Relaxed structures: F-43m AlP(100) on Fd-3m La2Sn2O7(100)

4 cells of AlP(100) on 1 of La2Sn2O7(100), with [01-1] along [011]; the film is strained by −2.0% and −2.0% in the plane and +2.0% along its normal. The learned potential PET-MAD placed the film on the substrate, for up to three pairs of terminations. DFT then relaxed up to 6 Å on each side of the interface, with the rest of the substrate held and the rest of the film rigid, and the same atoms of each slab alone.

The interface (28 Al, 14 La, 49 O, 28 P and 14 Sn atoms), relaxed in r2SCAN+rVV10:
133
Lattice="7.5693 0 0 0 7.5693 0 0 0 50.4" pbc="T T F"
Sn 3.788 1.858 6.851
La 7.564 5.153 6.88
O 3.788 7.557 7.411
O 7.568 7.235 7.641
O 2.194 2.33 7.89
O 5.38 2.328 7.894
O 1.998 5.298 7.934
O 5.567 5.295 7.935
O 0 3.703 8.679
La 1.86 7.494 8.976
La 5.706 7.495 8.982
Sn 1.9 3.805 9.321
Sn 5.671 3.805 9.323
O 3.785 3.799 10.126
O 3.782 7.556 10.445
O 1.6 2.229 10.614
O 5.968 2.231 10.616
O 1.589 5.351 10.645
O 5.979 5.352 10.643
O 7.565 0.002 11.004
La 3.782 1.855 11.841
Sn -0.001 1.875 11.876
Sn 0 5.702 11.898
La 3.783 5.716 11.865
O 0 3.785 12.761
O 1.554 1.554 13.24
O 6.015 1.554 13.24
O 3.785 3.785 13.24
O 1.554 6.015 13.24
O 6.015 6.015 13.24
O 3.785 0 13.718
Sn 1.892 0 14.578
Sn 5.677 0 14.578
La 1.892 3.785 14.578
La 5.677 3.785 14.578
O 0 0 15.438
O 2.23 1.554 15.916
O 5.339 1.554 15.916
O 0 3.785 15.916
O 2.23 6.015 15.916
O 5.339 6.015 15.916
O 3.785 3.785 16.394
La 0 1.892 17.254
Sn 3.785 1.892 17.254
La 0 5.677 17.254
Sn 3.785 5.677 17.254
O 3.785 0 18.114
O 0 0 18.592
O 2.23 2.23 18.592
O 5.339 2.23 18.592
O 2.23 5.339 18.592
O 5.339 5.339 18.592
O 0 3.785 19.07
Sn 1.89 3.782 19.896
Sn 5.684 3.788 19.91
La 1.916 7.567 19.86
La 5.659 7.556 19.883
O 3.784 3.796 20.759
O 1.547 5.345 21.217
O 3.773 7.566 21.227
O 1.594 2.239 21.336
O 6.008 2.252 21.321
O 6.019 5.35 21.26
O 0.011 0.042 21.781
La 3.804 1.926 22.524
Sn 0.025 5.703 22.546
Sn 0.027 1.897 22.624
La 3.691 5.645 22.56
O 7.543 3.795 23.331
O 1.604 6.135 23.789
O 6.038 6.056 23.929
O 3.895 0.081 24.049
O 6.137 1.53 24.104
O 3.501 3.781 24.076
O 1.7 1.659 24.24
Al 5.55 7.536 24.82
La 5.924 3.907 25.042
Al 2.292 3.086 25.207
Sn 2.113 7.386 25.262
P 7.537 7.173 26.623
P 0.528 3.346 26.812
P 4.149 6.82 26.779
P 3.96 2.91 26.934
Al 0.275 1.393 28.134
Al 0.296 5.26 28.114
Al 4.005 4.903 28.202
Al 4.053 1.084 28.306
P 5.959 5.062 29.534
P 2.119 1.232 29.616
P 5.989 1.281 29.605
P 2.134 5.105 29.599
Al 2.151 3.167 30.969
Al 5.952 3.185 30.981
Al 5.955 6.94 30.978
Al 2.156 6.952 31.024
P 0.269 3.168 32.388
P 4.053 3.168 32.388
P 0.269 6.953 32.388
P 4.053 6.953 32.388
Al 0.269 1.276 33.781
Al 4.053 1.276 33.781
Al 0.269 5.061 33.781
Al 4.053 5.061 33.781
P 2.161 1.276 35.174
P 5.946 1.276 35.174
P 2.161 5.061 35.174
P 5.946 5.061 35.174
Al 2.161 3.168 36.567
Al 5.946 3.168 36.567
Al 2.161 6.953 36.567
Al 5.946 6.953 36.567
P 0.269 3.168 37.96
P 4.053 3.168 37.96
P 0.269 6.953 37.96
P 4.053 6.953 37.96
Al 4.055 1.276 39.338
Al 0.271 5.061 39.338
Al 0.27 1.275 39.363
Al 4.055 5.059 39.363
P 2.179 1.275 40.74
P 5.929 1.275 40.741
P 2.144 5.06 40.741
P 5.964 5.059 40.74
Al 2.162 3.166 42.157
Al 5.947 3.169 42.157
Al 2.163 6.954 42.157
Al 5.947 6.951 42.157
Al 4.056 1.283 43.603
P 0.271 2.893 43.597
P 4.055 3.456 43.597
Al 0.272 5.067 43.603
P 4.056 6.678 43.597
P 0.271 7.24 43.597

The slab of Fd-3m La2Sn2O7(100) alone (14 La, 49 O and 14 Sn atoms), relaxed in r2SCAN+rVV10:
77
Lattice="7.5693 0 0 0 7.5693 0 0 0 32" pbc="T T F"
Sn 3.788 1.858 6.958
La 7.564 5.153 6.987
O 3.788 7.557 7.518
O 7.568 7.235 7.748
O 2.194 2.33 7.997
O 5.38 2.328 8.001
O 1.998 5.298 8.041
O 5.567 5.295 8.042
O 0 3.703 8.786
La 1.86 7.494 9.084
La 5.706 7.495 9.089
Sn 1.9 3.805 9.428
Sn 5.671 3.805 9.431
O 3.785 3.799 10.233
O 3.782 7.556 10.552
O 1.6 2.229 10.722
O 5.968 2.231 10.723
O 1.589 5.351 10.752
O 5.979 5.352 10.75
O 7.565 0.002 11.111
La 3.782 1.855 11.948
Sn -0.001 1.875 11.983
Sn 0 5.702 12.005
La 3.783 5.716 11.972
O 0 3.785 12.869
O 1.554 1.554 13.347
O 6.015 1.554 13.347
O 3.785 3.785 13.347
O 1.554 6.015 13.347
O 6.015 6.015 13.347
O 3.785 0 13.825
Sn 1.892 0 14.685
Sn 5.677 0 14.685
La 1.892 3.785 14.685
La 5.677 3.785 14.685
O 0 0 15.545
O 2.23 1.554 16.023
O 5.339 1.554 16.023
O 0 3.785 16.023
O 2.23 6.015 16.023
O 5.339 6.015 16.023
O 3.785 3.785 16.501
La 0 1.892 17.361
Sn 3.785 1.892 17.361
La 0 5.677 17.361
Sn 3.785 5.677 17.361
O 3.785 0 18.221
O 0 0 18.699
O 2.23 2.23 18.699
O 5.339 2.23 18.699
O 2.23 5.339 18.699
O 5.339 5.339 18.699
O 0 3.785 19.177
La 5.554 0 19.917
Sn 5.682 3.784 20.015
La 1.933 0 20.081
Sn 1.911 3.785 20.058
O 3.825 3.784 20.915
O 6.062 2.099 21.241
O 6.062 5.47 21.241
O 3.807 0 21.387
O 1.552 2.209 21.388
O 1.552 5.361 21.388
O 0.569 0 22.485
Sn 7.513 1.94 22.653
Sn 7.513 5.63 22.653
La 3.895 1.936 22.871
La 3.895 5.633 22.87
O 7.489 3.785 23.223
O 5.966 1.748 23.971
O 5.965 5.822 23.97
O 3.403 -0.001 24.214
O 4.119 3.785 24.247
Sn 1.494 0 24.494
O 1.122 1.872 24.499
O 1.119 5.698 24.501
La 6.152 3.786 25.076

The strained slab of F-43m AlP(100) alone (28 Al and 28 P atoms), relaxed in r2SCAN+rVV10:
56
Lattice="7.5693 0 0 0 7.5693 0 0 0 30.24" pbc="T T F"
Al 2.176 3.143 6.565
Al 5.96 6.928 6.565
P 4.367 3.143 6.666
P 7.554 3.144 6.665
P 0.582 6.928 6.665
P 3.769 6.928 6.665
Al 0.283 1.251 8.123
Al 4.068 1.25 8.123
Al 0.284 5.036 8.123
Al 4.068 5.036 8.123
P 5.96 1.238 9.541
P 2.176 1.258 9.541
P 2.176 5.022 9.542
P 5.961 5.043 9.541
Al 2.176 3.14 10.946
Al 5.961 3.14 10.933
Al 2.176 6.925 10.933
Al 5.96 6.925 10.946
P 0.284 3.137 12.34
P 4.068 3.137 12.34
P 0.284 6.922 12.34
P 4.068 6.922 12.34
Al 0.284 1.245 13.733
Al 4.068 1.245 13.733
Al 0.284 5.029 13.733
Al 4.068 5.029 13.733
P 2.176 1.245 15.126
P 5.961 1.245 15.126
P 2.176 5.029 15.126
P 5.961 5.029 15.126
Al 2.176 3.137 16.52
Al 5.961 3.137 16.52
Al 2.176 6.922 16.52
Al 5.961 6.922 16.52
P 0.284 3.137 17.913
P 4.068 3.137 17.913
P 0.284 6.922 17.913
P 4.068 6.922 17.913
Al 0.285 1.244 19.316
Al 4.07 1.245 19.29
Al 0.285 5.029 19.29
Al 4.07 5.028 19.316
P 2.194 1.243 20.692
P 5.943 1.244 20.693
P 2.159 5.029 20.693
P 5.979 5.028 20.692
Al 2.177 3.135 22.109
Al 5.962 3.138 22.109
Al 2.178 6.923 22.109
Al 5.962 6.92 22.109
P 0.286 2.862 23.549
P 4.07 3.424 23.549
P 4.07 6.646 23.549
P 0.285 7.209 23.549
Al 4.071 1.251 23.556
Al 0.286 5.036 23.556
